Relaxed structures: Imm2 Cu2GeTe3(010) on Im-3m W(100)

3 cells of Cu2GeTe3(010) on 8 of W(100), with [100] along [01-1]; the film is strained by +4.4% and +1.2% in the plane and −1.8% along its normal. The learned potential PET-MAD placed the film on the substrate, for up to three pairs of terminations. DFT then relaxed up to 6 Å on each side of the interface, with the rest of the substrate held and the rest of the film rigid, and the same atoms of each slab alone.

The interface (12 Cu, 6 Ge, 18 Te and 64 W atoms), relaxed in r2SCAN+rVV10:
100
Lattice="3.1589 3.1589 0 -12.6354 12.6354 0 0 0 35.84" pbc="T T F"
W -1.573 1.579 6.614
W -4.732 4.738 6.614
W -1.573 4.738 6.614
W -7.891 7.897 6.614
W -4.732 7.897 6.614
W -11.05 11.056 6.614
W -7.891 11.056 6.614
W -11.05 14.214 6.614
W 0.002 0.001 8.009
W -3.156 3.159 8.009
W 0.002 3.159 8.009
W -6.315 6.318 8.009
W -3.156 6.318 8.009
W -9.474 9.477 8.009
W -6.315 9.477 8.009
W -9.474 12.636 8.009
W -1.579 1.579 9.66
W 1.58 1.579 9.66
W -4.738 4.738 9.66
W -1.579 4.738 9.66
W -7.897 7.897 9.66
W -4.738 7.897 9.66
W -11.055 11.056 9.66
W -7.897 11.056 9.66
W 0 0 11.203
W -3.159 3.159 11.203
W 0 3.159 11.203
W -6.318 6.318 11.203
W -3.159 6.318 11.203
W -9.476 9.476 11.203
W -6.318 9.477 11.203
W -9.476 12.635 11.203
W -1.572 1.572 12.807
W -4.739 4.74 12.801
W -1.574 4.733 12.806
W -7.902 7.904 12.802
W -4.739 7.9 12.807
W -11.058 11.058 12.796
W -7.903 11.062 12.81
W -11.055 14.213 12.815
W -3.148 3.148 14.337
W 0.02 3.138 14.343
W -6.32 6.323 14.344
W -3.159 6.319 14.338
W -9.492 9.494 14.345
W -6.334 9.494 14.35
W -9.485 12.645 14.393
W -9.468 15.784 14.396
W -1.556 4.712 15.926
W -7.919 7.923 15.935
W -4.74 7.903 15.944
W -7.906 14.22 15.941
W -4.74 4.743 15.951
W 1.599 4.717 15.972
W -7.921 11.082 15.997
W -11.048 14.203 16.043
W 0.003 3.156 17.404
W -3.133 6.304 17.396
W -0.019 6.328 17.442
W -9.518 9.529 17.419
W -6.412 6.415 17.471
W -6.266 9.438 17.464
W -12.436 12.435 17.613
W -9.638 12.792 17.777
Cu -1.519 1.522 18.705
Cu -4.783 4.796 18.797
Ge -8.035 8.041 18.896
Cu -7.758 10.964 18.959
Te -1.571 4.713 19.149
Te -4.624 7.761 19.259
Te -7.586 13.897 19.515
Ge -10.442 13.621 20.396
Te -0.584 0.584 20.756
Te -7.775 9.433 21.271
Te -1.683 7.922 21.371
Ge -2.321 5.407 21.663
Cu 1.5 4.754 22.946
Te -9.381 12.755 22.877
Te -5.578 8.443 22.992
Cu -9.933 10.211 22.955
Te -0.92 4.012 23.241
Cu -3.061 9.151 23.206
Te 2.598 3.605 24.954
Te -1.614 7.817 24.954
Te -5.826 12.029 24.954
Cu -2.266 5.309 25.065
Cu -6.478 9.521 25.065
Cu -10.69 13.733 25.065
Te -1.15 4.194 27.108
Ge 1.543 4.66 27.105
Te -5.362 8.406 27.108
Ge -2.669 8.872 27.105
Te -9.573 12.618 27.108
Ge -6.881 13.084 27.105
Cu -2.581 5.622 28.601
Cu -6.793 9.834 28.601
Cu -11.005 14.046 28.601
Te 2.51 3.69 29.282
Te -1.702 7.902 29.282
Te -5.914 12.114 29.282

The strained slab of Imm2 Cu2GeTe3(010) alone (12 Cu, 6 Ge and 18 Te atoms), relaxed in r2SCAN+rVV10:
36
Lattice="3.1589 3.1589 0 -12.6354 12.6354 0 0 0 24" pbc="T T F"
Te -1.168 4.28 6.762
Te -5.38 8.492 6.763
Te -9.591 12.704 6.761
Cu 1.106 5.165 7.383
Cu -3.106 9.377 7.384
Cu -7.316 13.588 7.381
Te 2.51 3.762 8.9
Ge -2.141 5.255 8.94
Te -1.702 7.974 8.901
Ge -6.353 9.467 8.941
Te -5.914 12.187 8.901
Ge -10.564 13.678 8.939
Cu 1.426 4.848 10.973
Cu -2.786 9.06 10.973
Cu -6.998 13.272 10.973
Te -1.082 4.196 11.092
Te -5.294 8.408 11.092
Te -9.506 12.62 11.091
Te 2.6 3.675 12.939
Te -1.612 7.887 12.939
Te -5.824 12.099 12.939
Cu -2.264 5.379 13.05
Cu -6.476 9.591 13.05
Cu -10.687 13.802 13.05
Te -1.148 4.264 15.093
Ge 1.545 4.73 15.09
Te -5.36 8.476 15.093
Ge -2.667 8.942 15.09
Te -9.571 12.688 15.093
Ge -6.879 13.154 15.09
Cu -2.579 5.692 16.586
Cu -6.791 9.904 16.586
Cu -11.003 14.115 16.586
Te 2.512 3.76 17.267
Te -1.7 7.972 17.267
Te -5.912 12.183 17.267
